Relaxed structures: amorphous SiO2/HfO2 with an oxide layer of 75% B and 25% Sr

Each slab has the added oxide between SiO2 below and HfO2 above. Learned potentials melted, quenched and relaxed it. DFT then relaxed only its middle, for up to 12 steps.

A slab (B6Hf24O107Si24Sr2), relaxed in r2SCAN:
163
Lattice="10.5 0 0 0 10.5 0 0 0 29" pbc="T T F"
O 7.506 3.908 5.281
O 5.923 6.235 5.471
O 10.264 2.8 5.558
Si 6.281 4.722 6.042
Si 8.931 3.667 6.067
O 4.933 3.802 6.114
O 3.517 6.931 6.099
O 5.306 8.948 6.112
O 1.143 0.468 6.188
O 2.437 2.69 6.195
Si 5.055 7.336 6.336
O 4.754 1.205 6.406
O 9.44 5.187 6.377
Si 0.943 2.064 6.473
O 1.452 8.335 6.594
Si 3.985 2.627 6.743
O 1.377 5.684 6.919
Si 2.263 7.018 7.103
Si 4.836 10.209 7.071
Si 1.723 9.815 7.173
O 8.547 2.899 7.45
O 6.855 5.044 7.531
O 3.308 9.922 7.498
Si 10.419 5.594 7.598
O 5.298 7.05 7.923
O 0.447 2.175 8.043
O 3.798 2.827 8.347
O 10.167 6.987 8.374
O 5.816 10.239 8.377
Si 6.586 6.3 8.515
Si 9.658 3 8.628
O 7.691 7.498 8.581
O 1.031 9.946 8.595
O 2.628 7.058 8.683
O 10.247 4.505 8.78
Si 9.048 7.45 9.448
O 9.491 8.914 9.839
Si 6.083 0.381 9.878
Si 4.117 2.775 9.908
O 5.439 1.85 9.978
O 9.125 2.536 10.043
O 6.409 5.723 10.003
Si 0.43 9.584 10.002
Si 2.604 7.428 10.238
O 7.645 0.454 10.382
O 4.341 4.29 10.379
O 4.123 7.582 10.715
O 1.59 8.635 10.677
O 10.44 0.407 10.753
O 2.898 2.241 10.84
Si 9.005 1.187 10.91
O 8.981 6.664 10.857
O 5.263 10.004 10.967
Si 5.678 4.802 11.142
O 1.94 6.13 11.059
O 6.489 3.66 11.816
O 6.765 7.74 11.799
Si 5.18 7.442 11.966
B 1.43 5.935 12.227
O 5.118 5.857 12.349
Si 8.182 7.022 12.255
Si 2.583 1.807 12.367
O 3.203 0.3 12.476
O 9.095 1.523 12.509
Si 4.662 10.11 12.47
O 0.989 1.876 12.624
O 4.603 8.566 13.016
O 9.002 8.222 13.075
B 10.318 1.441 13.175
O 8.128 5.799 13.253
O 5.655 0.516 13.38
O 0.982 5.729 13.364
O 3.254 2.816 13.482
Sr 6.523 3.939 14.074
O 7.531 9.778 14.12
B 6.738 0.372 14.188
B 8.637 8.945 14.185
O 10.303 0.935 14.424
O 3.176 0.884 15.119
O 6.884 1.427 15.102
Si 3.184 2.553 15.113
Sr 9.764 6.07 15.123
O 9.363 8.762 15.347
O 7.576 5.375 15.822
O 1.864 3.076 15.878
O 4.531 3.104 15.851
Hf 10.207 0.057 16.159
B 7.237 1.163 16.431
Si 3.075 0.049 16.475
O 1.67 9.698 16.591
O 8.307 0.415 16.698
B 6.848 5.608 16.867
O 4.239 9.533 16.861
O 0.101 1.476 17.535
O 6.446 1.623 17.46
O 6.709 6.866 17.526
O 3.121 1.275 17.613
O 6.233 4.587 17.624
O 10.411 4.402 17.653
O 10.11 7.04 17.7
Hf 4.89 3.031 17.916
Hf 1.335 3.084 17.873
O 3.093 7.25 17.922
O 3.175 4.15 18.035
O 6.68 9.351 18.134
O 10.08 9.497 18.058
Hf 1.274 8.154 18.229
Hf 4.969 8.221 18.21
Hf 8.416 8.279 18.273
Hf 10.096 5.477 19.305
Hf 6.779 0.507 19.367
Hf 10.137 0.592 19.415
Hf 3.107 5.65 19.404
O 8.426 1.54 19.505
O 4.937 1.582 19.481
Hf 6.684 5.5 19.49
Hf 3.146 0.569 19.569
O 1.442 1.66 19.644
O 4.96 6.716 19.587
O 1.306 6.752 19.65
O 8.338 6.83 19.582
O 1.605 9.533 19.707
O 5.005 4.188 19.837
O 1.352 4.277 19.824
O 4.629 9.472 19.771
O 8.371 4.351 19.858
O 8.43 9.529 19.909
O 3.149 0.152 21.526
O 6.65 0.156 21.526
O 10.15 0.151 21.527
O 3.148 5.399 21.509
O 6.646 5.404 21.509
O 10.152 5.4 21.513
O 3.149 2.87 21.71
O 6.651 2.875 21.712
O 10.153 2.87 21.708
O 3.148 8.125 21.717
O 6.651 8.128 21.72
O 10.148 8.124 21.716
Hf 1.401 3.987 21.991
Hf 4.899 3.986 21.991
Hf 8.403 3.986 21.989
Hf 1.399 9.239 22.008
Hf 4.899 9.239 22.008
Hf 8.4 9.24 22.01
Hf 3.15 1.402 23.108
Hf 6.651 1.404 23.107
Hf 10.152 1.404 23.107
Hf 3.148 6.645 23.099
Hf 6.649 6.646 23.099
Hf 10.149 6.648 23.1
O 1.403 0.105 23.484
O 4.901 0.104 23.483
O 8.401 0.107 23.485
O 1.4 2.549 23.526
O 4.899 2.547 23.524
O 8.403 2.549 23.522
O 4.898 5.349 23.467
O 1.402 5.35 23.468
O 8.398 5.352 23.462
O 1.397 7.792 23.53
O 4.897 7.79 23.528
O 8.4 7.792 23.532

A slab (B6Hf24O107Si24Sr2), relaxed in r2SCAN:
163
Lattice="10.5 0 0 0 10.5 0 0 0 29" pbc="T T F"
O 0.204 5.249 5.32
O 2.096 7.242 5.453
O 9.776 2.42 5.574
O 7.091 1.838 5.72
O 10 7.893 5.675
O 7.37 8.236 5.658
O 4.869 7.239 5.789
O 8.949 10.359 5.784
Si 0.604 6.722 5.94
Si 8.625 1.405 6.206
Si 10.411 3.842 6.157
O 4.255 3.054 6.325
Si 3.409 7.758 6.298
Si 8.78 8.806 6.256
O 3.461 9.398 6.322
Si 6.324 7.329 6.511
Si 5.748 2.313 6.608
O 1.421 3.504 6.739
O 7.015 5.874 6.7
O 5.224 0.851 7.129
O 9.135 4.276 7.069
Si 2.862 2.906 7.246
O 2.651 1.291 7.316
Si 3.783 0.12 7.353
O 6.499 3.457 7.48
Si 7.624 4.631 7.524
O 0.657 6.54 7.558
O 8.755 1.414 7.849
O 3.221 7.095 7.776
O 8.639 8.682 7.905
O 6.136 8.044 7.974
Si 1.826 6.92 8.599
O 3.176 3.6 8.705
O 3.758 9.966 8.814
Si 7.291 8.768 8.864
O 7.843 4.937 9.087
O 1.107 8.313 9.07
O 7.026 10.352 9.112
Si 8.463 0.747 9.272
O 2.071 5.865 9.75
O 9.764 10.342 9.764
Si 2.59 4.365 10.028
O 2.213 1.409 10.056
O 8.198 2.126 10.1
Si 3.027 0.016 10.234
Si 7.652 3.661 10.153
Si 0.389 9.189 10.232
O 6.049 3.541 10.299
O 7.558 8.024 10.262
O 1.339 3.643 10.739
O 1.803 9.66 10.923
O 3.775 4.513 11.118
O 10.039 8.221 11.223
Si 1.417 2.121 11.336
O 4.148 0.301 11.41
Si 5.189 3.957 11.593
O 8.301 4.158 11.565
Si 8.473 8.053 11.604
O 0.058 1.608 11.907
O 6.008 5.114 12.405
O 8.218 6.673 12.395
O 5.078 2.627 12.515
Si 3.996 1.413 12.613
O 2.538 2.084 12.559
Si 7.615 5.216 12.592
O 8.013 9.241 12.579
Sr 9.236 2.337 13.633
O 8.07 4.603 14.017
O 4.211 0.775 14.096
Si 7.82 9.591 14.161
O 6.37 10.384 14.161
O 2.112 9.329 14.255
B 5.033 10.164 14.35
O 9.088 0.05 14.612
O 4.465 9.003 14.768
B 3.101 8.651 14.908
B 8.415 5.312 15.184
O 7.785 8.4 15.216
O 0.758 1.891 15.294
Hf 0.698 10.206 15.344
O 9.698 5.628 15.352
O 2.831 7.573 15.734
O 10.448 8.45 15.801
O 7.37 5.542 16.015
O 9.337 2.731 16.338
B 0.178 2.362 16.436
Sr 3.189 2.166 16.52
Hf 0.373 6.601 16.624
O 2.259 10.419 16.638
O 7.117 2.331 16.924
Hf 8.632 9.093 16.937
O 2.023 5.355 17.041
O 7.165 10.464 17.098
B 6.496 1.11 17.192
B 8.405 2.483 17.339
O 10.175 0.062 17.4
Si 6.74 5.924 17.433
O 5.108 5.607 17.488
O 5.181 1.184 17.59
O 0.899 2.449 17.613
Hf 3.435 6.845 17.57
O 9.417 7.355 17.749
O 6.834 7.532 17.709
O 10.24 4.944 18.094
O 1.395 7.778 18.206
O 3.971 8.583 18.331
Hf 2.31 9.611 18.398
O 7.27 4.886 18.579
O 8.78 2.321 18.655
O 3.449 3.396 18.767
Hf 1.664 4.5 18.915
Hf 10.431 1.304 19.148
O 8.487 9.229 19.153
O 2.882 0.771 19.293
O 3.162 5.834 19.364
Hf 4.905 4.703 19.52
Hf 4.755 1.196 19.589
Hf 10.117 8.012 19.562
Hf 6.777 8.216 19.598
Hf 9.065 4.993 19.676
O 0.635 9.889 19.908
O 5.859 10.02 20.044
O 5.743 2.915 20.082
O 0.61 3.032 20.053
O 0.459 6.16 20.102
O 5.781 6.493 20.11
O 8.417 6.794 20.05
O 4.543 1.189 21.706
O 9.795 1.19 21.705
O 4.543 4.689 21.708
O 9.794 4.688 21.703
O 4.544 8.188 21.704
O 9.793 8.195 21.704
O 1.823 1.193 21.899
O 7.073 1.187 21.905
O 1.822 4.692 21.901
O 7.07 4.686 21.901
O 1.821 8.194 21.897
O 7.072 8.19 21.903
Hf 0.708 2.942 22.188
Hf 5.957 2.936 22.191
Hf 0.708 6.444 22.185
Hf 5.958 6.438 22.19
Hf 0.705 9.944 22.186
Hf 5.957 9.939 22.191
Hf 3.291 1.19 23.291
Hf 8.545 1.188 23.293
Hf 3.294 4.691 23.293
Hf 8.545 4.687 23.288
Hf 3.292 8.192 23.288
Hf 8.544 8.191 23.291
O 2.146 2.943 23.717
O 4.588 2.939 23.665
O 7.398 2.939 23.718
O 9.839 2.942 23.661
O 2.148 6.444 23.712
O 4.59 6.443 23.664
O 7.4 6.438 23.713
O 9.84 6.443 23.658
O 2.141 9.943 23.716
O 4.582 9.939 23.659
O 7.393 9.939 23.724
O 9.836 9.944 23.66

A slab (B6Hf24O107Si24Sr2), relaxed in r2SCAN:
163
Lattice="10.5 0 0 0 10.5 0 0 0 29" pbc="T T F"
O 7.592 0.254 5.388
O 5.003 0.852 5.378
O 8.409 8.034 5.393
O 10.147 10.115 5.614
O 2.281 0.068 5.664
O 4.732 4.597 5.828
O 7.334 5.437 5.765
O 6.743 2.852 5.933
Si 8.635 9.6 5.915
Si 6.46 1.243 6.048
O 3.147 2.494 6.131
O 2.041 4.934 6.101
Si 3.574 0.929 6.176
O 9.927 5.965 6.198
Si 8.407 6.592 6.223
Si 6.264 4.363 6.383
Si 3.355 4.049 6.516
Si 0.918 10.482 6.562
Si 0.693 5.272 6.969
O 0.814 1.424 7.285
O 8.428 9.501 7.525
O 6.341 0.931 7.641
O 0.218 3.897 7.634
O 3.861 0.274 7.652
O 7.872 6.981 7.716
O 5.873 8.886 7.832
O 0.94 9.397 7.766
O 6.105 4.55 8.015
O 3.555 4.084 8.142
O 1.153 6.205 8.197
Si 7.405 8.448 8.22
Si 5.293 10.36 8.293
Si 0.314 2.493 8.375
O 9.287 2.164 8.768
Si 4.897 4.13 9.055
Si 0.552 9.472 9.339
Si 1.084 6.611 9.73
O 1.216 2.539 9.757
O 5.344 2.736 9.761
O 7.484 8.342 9.841
O 9.769 10.355 9.808
O 0.256 7.992 9.859
O 5.181 10.408 9.883
Si 9.052 1.282 10.107
O 1.891 10.077 10.056
O 4.585 5.093 10.279
O 2.555 6.783 10.325
O 7.497 1.37 10.456
O 0.206 5.506 10.508
O 5.035 7.565 10.513
Si 6.351 2.402 10.988
Si 3.981 6.412 11.02
Si 6.523 7.854 11.064
O 9.814 1.937 11.384
Si 0.851 2.416 11.357
Si 5.28 10.363 11.484
O 6.865 3.779 11.635
Si 2.229 10.176 11.615
O 7.101 6.538 11.834
O 5.563 1.392 12.033
O 6.308 9.215 11.986
O 1.79 1.234 12.067
Si 0.071 5.178 12.079
O 3.779 10.133 12.07
O 0.991 3.795 12.221
O 1.587 8.908 12.348
O 9.051 4.87 12.44
Si 7.452 5.065 12.476
O 3.896 6.282 12.581
O 0.514 6.495 12.931
Si 0.952 7.95 13.506
O 6.938 4.934 13.999
O 10.261 8.982 14.029
O 10.011 0.907 14.159
Sr 3.438 1.455 14.159
B 0.216 10.243 14.392
O 4.529 3.506 14.514
O 7.254 1.781 14.637
O 1.943 7.618 14.742
Sr 3.997 5.979 14.838
O 10.111 3.277 14.961
O 6.406 10.027 15.009
O 1.464 10.366 14.952
B 10.112 1.914 15.081
O 4.041 9.702 15.088
Hf 6.278 3.49 15.22
B 6.488 0.869 15.254
B 5.309 9.264 15.357
O 5.462 8.088 16.055
O 5.567 1.436 16.172
Hf 2.394 8.993 16.185
O 10.342 1.562 16.41
O 5.74 4.629 16.783
Hf 10.117 3.716 16.97
O 3.033 7.332 17.244
O 8.304 3.124 17.413
O 1.256 5.104 17.521
O 3.1 2.136 17.676
O 9.526 5.791 17.733
O 1.115 9.598 17.722
O 3.648 9.769 17.719
O 8.806 9.805 17.732
Hf 4.784 1.088 18.03
Hf 4.992 8.071 18.015
B 5.713 5.074 18.053
B 0.357 6.019 18.069
Hf 10.23 0.585 18.153
O 4.745 5.987 18.409
O 0.349 2.736 18.549
O 5.901 9.887 18.63
O 6.852 7.559 18.688
O 6.689 4.784 18.974
Hf 2.731 6.124 19.034
O 0.837 6.88 18.993
O 5.945 2.217 19.055
Hf 7.742 2.844 19.323
Hf 7.74 9.44 19.285
Hf 2.174 2.505 19.366
Hf 8.2 6.178 19.358
Hf 2.379 9.712 19.382
O 1.052 0.671 19.731
O 8.712 0.951 19.706
O 3.103 4.293 19.748
O 3.596 0.826 19.846
O 3.57 7.953 19.775
O 8.988 7.932 19.941
O 8.976 4.381 19.951
O 2.44 2.629 21.497
O 7.689 2.632 21.508
O 2.438 6.133 21.501
O 7.685 6.135 21.514
O 2.436 9.624 21.497
O 7.683 9.628 21.51
O 4.969 2.628 21.698
O 10.216 2.63 21.702
O 4.968 6.128 21.695
O 10.214 6.13 21.702
O 4.965 9.626 21.703
O 10.212 9.625 21.706
Hf 3.855 0.876 21.98
Hf 9.104 0.877 21.992
Hf 3.854 4.377 21.98
Hf 9.101 4.378 21.995
Hf 3.851 7.876 21.983
Hf 9.098 7.878 21.996
Hf 1.194 2.626 23.085
Hf 6.439 2.626 23.092
Hf 1.188 6.127 23.088
Hf 6.433 6.127 23.095
Hf 1.192 9.624 23.087
Hf 6.437 9.626 23.095
O 0.047 0.878 23.515
O 2.487 0.874 23.451
O 5.292 0.878 23.514
O 7.734 0.879 23.463
O 0.046 4.38 23.516
O 2.487 4.373 23.454
O 5.29 4.38 23.512
O 7.733 4.375 23.469
O 0.045 7.874 23.519
O 2.487 7.879 23.461
O 5.29 7.874 23.514
O 7.733 7.882 23.475

A slab (B6Hf24O107Si24Sr2), relaxed in r2SCAN:
163
Lattice="10.5 0 0 0 10.5 0 0 0 29" pbc="T T F"
O 1.678 7.81 5.229
O 2.26 10.498 5.461
O 1.025 2.388 5.671
O 1.518 5.007 5.726
O 9.948 6.637 5.694
O 4.038 8.484 5.881
O 7.526 5.428 6
Si 1.042 6.544 6.01
Si 2.509 8.99 5.987
Si 2.102 1.363 6.337
O 3.497 2.172 6.327
O 5.747 3.474 6.401
Si 0.705 3.779 6.446
O 9.637 4.157 6.42
O 5.216 6.1 6.361
O 5.687 0.768 6.487
Si 9.001 5.64 6.548
Si 6.244 4.941 6.847
Si 4.978 2.168 6.941
Si 4.938 7.596 6.889
O 6.199 8.6 7.161
O 2.074 9.091 7.539
O 1.365 6.654 7.609
Si 6.011 10.142 7.628
O 1.629 1.094 7.885
O 0.963 3.523 8.048
O 8.922 6.267 8.04
O 7.383 0.137 8.296
O 9.574 1.588 8.345
O 4.189 7.248 8.257
O 6.573 4.87 8.454
Si 1.471 7.997 8.535
O 4.911 2.234 8.584
Si 0.591 2.062 8.688
O 4.709 10.22 8.653
O 10.448 8.305 8.962
Si 8.236 1.189 9.164
Si 9.509 7.029 9.335
O 7.433 2.547 9.388
Si 4.576 1.013 9.651
Si 7.024 4.041 9.802
Si 3.75 7.064 9.783
O 2.312 7.787 9.88
O 3.678 5.467 9.978
O 0.921 2.206 10.235
O 10.431 5.957 10.165
O 8.322 7.534 10.336
O 3.143 0.98 10.435
O 8.604 0.32 10.484
O 8.339 4.554 10.619
O 5.756 4.053 10.811
O 5.644 1.087 10.856
O 4.637 7.691 10.986
Si 2.242 2.12 11.153
Si 4.265 4.561 11.179
Si 9.703 5.114 11.345
O 3.213 3.374 11.356
Si 8.064 7.23 11.917
Si 8.738 0.66 12.047
O 9.378 2.116 12.068
O 0.238 4.172 12.141
O 6.636 6.561 12.155
O 9.188 6.199 12.446
Si 5.098 6.955 12.366
Si 5.746 0.978 12.486
O 4.319 5.534 12.499
O 1.545 1.896 12.63
O 7.312 0.684 12.792
O 8.111 8.539 12.847
O 4.888 10.071 12.802
Si 0.101 2.735 12.918
O 9.738 10.195 12.923
O 5.191 2.124 13.425
B 9.166 9.116 13.524
O 4.958 7.886 13.691
B 5.174 9.23 13.851
O 10.157 2.71 14.422
Sr 3.305 1.188 14.569
O 9.559 8.626 14.729
O 5.516 9.842 15.034
O 1.986 2.99 15.431
O 8.997 4.79 15.539
Sr 7.074 3.046 15.645
B 6.803 9.963 15.65
B 8.638 8.179 15.657
O 7.43 8.743 15.798
B 9.668 5.882 15.939
O 7.321 0.643 15.963
O 0.526 5.798 16.171
Hf 0.038 3.481 16.264
O 8.882 7.001 16.351
B 2.569 2.828 16.657
O 3.795 2.236 16.765
O 9.244 2.299 17.089
O 1.692 3.133 17.686
O 6.366 2.325 17.909
O 9.391 9.989 17.881
O 3.231 10.298 17.908
Hf 8.057 0.938 18.118
O 9.851 4.762 18.115
O 6.426 5.02 18.087
O 3.079 5.089 18.137
O 6.281 10.253 18.131
Hf 1.188 6.098 18.187
O 6.367 7.455 18.178
Hf 4.707 1.062 18.312
O 2.593 7.537 18.413
Hf 4.617 6.374 18.641
Hf 8.125 6.37 18.557
O 10.197 7.33 18.703
Hf 6.374 3.65 19.539
Hf 2.929 9.211 19.523
O 8.187 2.485 19.632
O 4.425 2.626 19.593
Hf 2.648 3.64 19.648
Hf 9.76 9.11 19.585
Hf 6.359 8.941 19.657
Hf 9.866 3.557 19.756
O 8.082 7.815 19.924
O 4.585 7.896 19.926
O 1.027 2.539 20.022
O 1.15 5.16 20.034
O 1.093 9.894 20.035
O 4.742 5.118 20.144
O 8.093 5.054 20.102
O 4.618 10.436 20.103
O 8.065 10.369 20.068
O 2.849 3.945 21.767
O 6.351 3.945 21.768
O 9.851 3.947 21.77
O 2.85 9.195 21.755
O 6.348 9.198 21.756
O 9.851 9.201 21.754
O 9.851 6.472 21.95
O 2.849 1.222 21.95
O 6.35 1.222 21.954
O 9.85 1.226 21.952
O 2.85 6.469 21.961
O 6.351 6.47 21.96
Hf 1.099 0.107 22.238
Hf 4.598 0.105 22.236
Hf 8.1 0.108 22.237
Hf 1.099 5.355 22.25
Hf 4.6 5.355 22.252
Hf 8.101 5.354 22.252
Hf 2.85 2.688 23.346
Hf 6.35 2.687 23.348
Hf 9.85 2.688 23.35
Hf 2.85 7.944 23.343
Hf 6.351 7.944 23.342
Hf 9.851 7.942 23.337
O 1.101 3.981 23.723
O 4.599 3.981 23.721
O 8.099 3.981 23.724
O 1.099 9.233 23.708
O 4.598 9.235 23.709
O 8.097 9.234 23.706
O 1.1 1.538 23.768
O 4.598 1.539 23.766
O 8.1 1.539 23.77
O 1.095 6.793 23.772
O 4.601 6.794 23.775
O 8.104 6.795 23.772

A slab (B6Hf24O107Si24Sr2), relaxed in r2SCAN:
163
Lattice="10.5 0 0 0 10.5 0 0 0 29" pbc="T T F"
O 0.426 2.668 5.303
O 3.056 2.138 5.425
O 5.72 2.302 5.368
O 8.345 2.953 5.455
O 6.562 4.777 5.934
Si 6.883 3.196 6.063
Si 4.426 1.811 6.216
Si 9.728 3.36 6.163
Si 1.737 2.535 6.259
O 10.031 4.957 6.288
O 4.343 6.039 6.258
O 3.531 8.483 6.336
O 1.696 6.511 6.437
O 4.562 0.267 6.592
Si 3.181 6.99 6.838
O 1.871 3.975 7.027
Si 5.746 5.693 6.982
Si 0.891 5.282 7.128
O 1.403 1.349 7.335
O 6.633 6.939 7.47
Si 4.098 9.515 7.459
O 4.299 2.592 7.639
O 6.863 2.815 7.658
O 9.836 2.84 7.718
O 9.449 0.381 8.193
Si 0.095 1.511 8.29
O 5.412 4.876 8.344
O 5.341 8.984 8.348
Si 5.512 3.273 8.458
O 3.284 7.019 8.473
O 7.892 8.933 8.52
O 2.936 9.624 8.611
O 0.522 5.616 8.667
Si 6.588 8.017 8.675
Si 8.41 10.235 9.283
Si 2.82 8.219 9.484
O 7.249 0.79 9.681
O 0.613 1.456 9.802
O 1.28 7.877 9.888
O 5.707 2.902 9.985
Si 0.359 6.53 10.005
O 6.806 7.575 10.238
O 9.348 6.938 10.393
O 8.818 9.5 10.707
Si 6.53 1.756 10.77
O 2.092 3.357 10.792
O 3.808 8.131 10.79
Si 8.242 7.973 10.982
Si 1.071 2.153 11.163
O 0.828 5.609 11.255
O 3.49 5.559 11.266
O 5.321 1.076 11.595
Si 2.148 4.738 11.605
O 7.646 2.368 11.742
O 10.256 2.704 11.884
Si 3.737 7.006 11.976
O 1.872 1.205 12.173
O 8.005 7.808 12.59
O 2.345 7.302 12.743
Si 8.909 2.471 12.765
O 6.41 9.857 13.042
Si 5.244 0.458 13.074
O 4.895 6.822 13.088
O 1.318 9.395 13.119
O 2.004 4.444 13.209
O 3.788 10.29 13.311
Si 2.225 0.207 13.37
O 9.03 1.02 13.522
B 1.656 8.157 13.537
O 8.771 3.679 13.765
Si 7.33 8.75 13.756
O 3.645 2.92 13.995
B 2.424 3.471 14.098
O 5.544 1.536 14.261
Sr 10.374 5.348 14.5
O 8.51 9.47 14.593
B 8.81 0.32 14.68
Si 5.062 7.008 14.739
B 4.731 2.573 14.82
O 1.267 7.669 14.759
O 6.355 7.997 14.802
O 1.894 0.752 14.859
O 1.448 3.08 14.986
O 3.579 7.562 15.177
B 2.342 6.965 15.371
B 1.43 1.828 15.599
Sr 7.453 3.282 15.712
O 5.421 5.837 15.77
O 8.83 0.902 15.907
O 5.098 3.167 15.916
O 2.01 5.815 15.965
O 8.69 5.468 16.076
O 1.008 1.635 16.845
Hf 5.113 5.381 17.719
O 3.664 1.495 17.843
O 6.941 1.627 17.78
O 0.157 4.263 17.818
O 3.553 6.735 17.839
O 0.156 6.855 17.774
O 3.609 9.524 17.827
O 7.015 9.571 17.791
Hf 8.692 0.268 17.853
O 3.455 4.23 17.853
O 7.062 4.487 17.91
Hf 9.035 5.523 17.929
O 0.069 9.777 17.858
Hf 1.962 0.291 18.089
Hf 1.837 5.641 18.078
Hf 5.321 0.411 18.255
O 9.068 1.822 19.046
O 5.635 7.005 18.991
O 8.653 7.123 19.179
Hf 3.569 2.917 19.349
Hf 7.053 3.038 19.322
Hf 3.613 8.13 19.278
Hf 0.072 8.255 19.256
Hf 0.134 3.032 19.389
Hf 7.078 8.304 19.381
O 1.73 1.758 19.472
O 1.825 7.091 19.58
O 5.347 1.766 19.718
O 5.282 4.271 19.725
O 1.835 4.327 19.823
O 8.851 4.268 19.802
O 5.306 9.538 19.817
O 1.848 9.56 19.763
O 8.806 9.616 19.763
O 0.072 8.412 21.447
O 3.574 8.413 21.448
O 7.078 8.407 21.45
O 0.073 3.16 21.458
O 3.575 3.16 21.455
O 7.083 3.158 21.458
O 0.072 0.439 21.642
O 3.577 0.439 21.644
O 7.076 0.435 21.639
O 0.071 5.686 21.65
O 3.572 5.685 21.651
O 7.075 5.685 21.65
Hf 1.821 4.571 21.941
Hf 5.323 4.573 21.942
Hf 8.823 4.568 21.945
Hf 1.823 9.824 21.928
Hf 5.325 9.822 21.931
Hf 8.824 9.818 21.928
Hf 0.073 1.903 23.037
Hf 3.576 1.907 23.037
Hf 7.076 1.9 23.037
Hf 0.072 7.16 23.034
Hf 3.571 7.161 23.034
Hf 7.074 7.158 23.036
O 1.825 3.198 23.412
O 5.323 3.199 23.411
O 8.824 3.195 23.42
O 1.82 8.452 23.4
O 5.32 8.453 23.406
O 8.823 8.45 23.406
O 1.823 0.757 23.456
O 5.328 0.757 23.46
O 8.822 0.752 23.458
O 1.821 6.011 23.464
O 5.323 6.013 23.464
O 8.821 6.009 23.467

A slab (B6Hf24O107Si24Sr2), relaxed in r2SCAN:
163
Lattice="10.5 0 0 0 10.5 0 0 0 29" pbc="T T F"
O 8.34 2.939 5.256
O 9.342 5.638 5.495
O 2.795 9.296 5.686
O 4.373 0.968 5.844
O 0.24 7.899 5.819
O 0.444 3.66 5.854
Si 9.357 4.074 5.942
O 2.63 5.498 5.96
O 7.881 7.636 6.216
O 5.598 9.187 6.266
O 5.832 3.13 6.384
Si 9.432 7.019 6.363
Si 4.148 9.952 6.391
O 2.979 3.093 6.461
Si 1.805 4.212 6.586
O 5.072 6.774 6.553
Si 1.552 8.604 6.559
Si 4.413 2.364 6.692
Si 7.42 2.819 6.664
Si 6.339 7.835 6.83
Si 3.541 6.37 7.008
O 8.438 3.956 7.34
O 2.469 7.542 7.423
O 0.802 9.751 7.422
O 7.462 1.465 7.597
O 9.897 6.681 7.903
O 1.189 4.68 8.042
O 3.784 10.035 7.984
O 4.423 2.023 8.28
O 3.766 5.393 8.283
O 6.7 7.83 8.408
O 9.77 1.144 8.648
Si 0.62 0.262 8.662
O 1.883 1.278 8.662
Si 3.447 0.871 8.845
Si 0.252 5.694 8.903
Si 8.202 1.289 9.052
O 7.386 10.49 9.6
O 5.952 5.762 9.749
O 9.826 4.734 9.774
Si 4.357 5.595 9.777
Si 6.939 7.054 9.823
O 0.906 6.77 10.018
O 0.364 9.931 10.033
O 8.273 2.353 10.248
O 8.373 6.6 10.334
O 3.756 0.426 10.365
O 3.742 6.978 10.376
O 6.404 8.237 10.827
O 4.022 4.409 10.867
Si 7.029 9.713 10.983
Si 9.111 5.223 11.183
Si 10.044 9.967 11.442
Si 0.643 7.191 11.584
Si 9.102 2.394 11.668
O 8.484 9.58 11.677
O 7.587 4.808 11.777
Si 4.27 10.421 11.816
O 5.914 0.027 11.855
O 10.008 1.051 11.948
O 9.853 3.757 11.937
Si 3.588 7.309 11.945
O 0.334 8.719 12.119
O 10.029 6.201 12.19
O 3.872 8.869 12.187
B 7.046 3.746 12.363
O 2.053 6.927 12.414
Si 4.335 4.521 12.473
O 7.731 2.552 12.634
O 5.747 3.761 12.846
O 4.407 6.151 12.803
O 3.6 0.898 12.883
O 3.235 3.83 13.439
Hf 2.854 1.952 14.388
Sr 2.062 5.689 14.748
Sr 6.781 2.161 14.79
O 7.803 4.991 14.835
O 1.456 0.569 14.915
O 9.347 3.276 15.149
B 9.059 4.649 15.181
O 9.075 9.753 15.25
O 4.399 1.766 15.464
B 6.906 5.889 15.493
O 7.173 7.214 15.493
O 1.522 3.248 15.563
O 10.037 5.482 15.726
O 6.299 10.427 15.786
O 3.427 7.174 15.951
O 5.867 5.257 16.103
Hf 0.207 10.361 16.149
Si 0.088 2.993 16.199
Hf 7.538 9.008 16.228
B 4.104 6.943 17.035
O 10.295 1.609 17.051
Hf 5.161 0.879 17.232
O 6.44 2.576 17.178
B 10.217 5.382 17.22
O 10.184 3.934 17.504
O 5.18 7.681 17.608
O 1.072 9.318 17.625
Hf 5.352 4.141 17.697
O 0.956 6.016 17.665
O 3.623 10.156 17.675
O 8.911 9.056 17.776
O 3.995 2.598 17.897
O 3.767 5.788 17.874
O 9.162 6.16 17.864
Hf 0.058 7.745 18.403
O 6.54 10.341 18.422
O 6.536 4.898 19.009
B 5.391 7.849 18.969
Hf 10.27 2.539 19.225
O 1.395 1.204 19.312
Hf 2.76 9.658 19.289
Hf 2.438 5.672 19.402
O 6.705 7.763 19.438
O 1.416 3.886 19.462
Hf 7.977 9.659 19.496
Hf 2.965 2.457 19.568
Hf 8.033 5.907 19.556
O 1.688 7.666 19.566
O 4.29 8.09 19.789
O 9.203 0.825 19.854
O 3.948 0.722 20.026
O 3.915 4.314 19.98
O 9.259 4.258 19.97
O 9.285 7.804 19.982
O 2.789 2.54 21.619
O 8.041 2.54 21.61
O 2.791 6.039 21.621
O 8.042 6.039 21.61
O 2.789 9.541 21.62
O 8.04 9.541 21.61
O 0.068 2.537 21.81
O 5.315 2.535 21.815
O 0.069 6.037 21.808
O 5.316 6.034 21.813
O 0.067 9.535 21.811
O 5.315 9.535 21.815
Hf 4.202 0.786 22.107
Hf 9.455 0.786 22.095
Hf 4.202 4.285 22.106
Hf 9.454 4.286 22.094
Hf 4.204 7.785 22.105
Hf 9.455 7.785 22.094
Hf 1.537 2.535 23.203
Hf 6.792 2.534 23.197
Hf 1.537 6.035 23.202
Hf 6.791 6.034 23.196
Hf 1.538 9.534 23.203
Hf 6.792 9.534 23.197
O 0.391 0.785 23.623
O 2.832 0.789 23.579
O 5.645 0.784 23.628
O 8.085 0.788 23.567
O 0.39 4.287 23.624
O 2.832 4.286 23.578
O 5.644 4.285 23.628
O 8.084 4.287 23.565
O 0.39 7.784 23.625
O 2.832 7.788 23.576
O 5.644 7.784 23.628
O 8.084 7.787 23.564
